Relaxed structures: P-3m1 HfTe2(0001) on Fm-3m Cu(111)

3 cells of HfTe2(0001) on 7 of Cu(111), with [01-10] along [2-31]; the film is strained by −2.7% and −2.7% in the plane and +2.2% along its normal. The learned potential PET-MAD placed the film on the substrate, for up to three pairs of terminations. DFT then relaxed up to 6 Å on each side of the interface, with the rest of the substrate held and the rest of the film rigid, and the same atoms of each slab alone.

The interface (42 Cu, 6 Hf and 12 Te atoms), relaxed in r2SCAN+rVV10:
60
Lattice="-1.262 6.5574 0 -5.0479 -4.3716 0 0 0 38.4" pbc="T T F"
Cu -5.047 -1.462 7.63
Cu -2.523 -1.462 7.63
Cu -3.785 0.724 7.63
Cu -1.261 0.724 7.63
Cu -5.047 2.91 7.63
Cu -2.523 2.91 7.63
Cu -1.261 5.095 7.63
Cu -5.048 -2.92 9.658
Cu -3.786 -0.734 9.658
Cu -1.262 -0.734 9.658
Cu -5.048 1.452 9.658
Cu -2.524 1.452 9.658
Cu -3.786 3.638 9.658
Cu -1.262 3.638 9.658
Cu -3.781 -2.184 11.69
Cu -5.043 0.002 11.69
Cu -2.519 0.002 11.69
Cu -6.305 2.188 11.69
Cu -3.781 2.188 11.69
Cu -1.257 2.188 11.69
Cu -2.519 4.374 11.69
Cu -5.042 -1.457 13.738
Cu -2.523 -1.455 13.745
Cu -3.784 0.726 13.746
Cu -1.264 0.727 13.745
Cu -2.524 2.91 13.736
Cu -1.264 5.103 13.738
Cu -5.047 2.913 13.753
Cu -5.045 -2.916 15.787
Cu -3.777 -0.74 15.805
Cu -1.25 -0.737 15.799
Cu -5.04 1.441 15.79
Cu -2.519 1.454 15.801
Cu -3.768 3.638 15.787
Cu -1.254 3.634 15.761
Cu -3.766 -2.208 17.817
Cu -5.042 -0.02 17.826
Cu -2.508 -0.006 17.826
Cu -6.29 2.187 17.811
Cu -3.784 2.179 17.818
Cu -1.253 2.188 17.822
Cu -2.496 4.363 17.824
Te -4.975 2.984 20.282
Te -1.19 3.71 20.282
Te -2.451 0.069 20.371
Hf -4.564 0.804 22.147
Hf -0.76 1.533 22.149
Hf -3.291 4.432 22.149
Te -4.133 -1.383 23.907
Te -2.874 2.248 23.907
Te -1.618 5.898 23.907
Te -2.447 0.073 27.142
Te -4.971 2.987 27.142
Te -1.185 3.716 27.142
Hf -4.547 0.794 28.94
Hf -0.761 1.523 28.94
Hf -3.285 4.437 28.94
Te -4.127 -1.382 30.738
Te -2.865 2.261 30.738
Te -1.603 5.904 30.738

The strained slab of P-3m1 HfTe2(0001) alone (6 Hf and 12 Te atoms), relaxed in r2SCAN+rVV10:
18
Lattice="-1.262 6.5574 0 -5.0479 -4.3716 0 0 0 24" pbc="T T F"
Te -2.444 0.084 6.744
Te -4.968 2.999 6.744
Te -1.184 3.726 6.744
Hf -4.546 0.807 8.543
Hf -0.759 1.536 8.541
Hf -3.284 4.45 8.544
Te -4.126 -1.373 10.341
Te -2.864 2.27 10.34
Te -1.602 5.914 10.34
Te -2.434 0.086 13.66
Te -4.958 3 13.66
Te -1.172 3.729 13.66
Hf -4.535 0.808 15.458
Hf -0.749 1.536 15.458
Hf -3.273 4.451 15.458
Te -4.114 -1.369 17.256
Te -2.852 2.274 17.256
Te -1.59 5.917 17.256
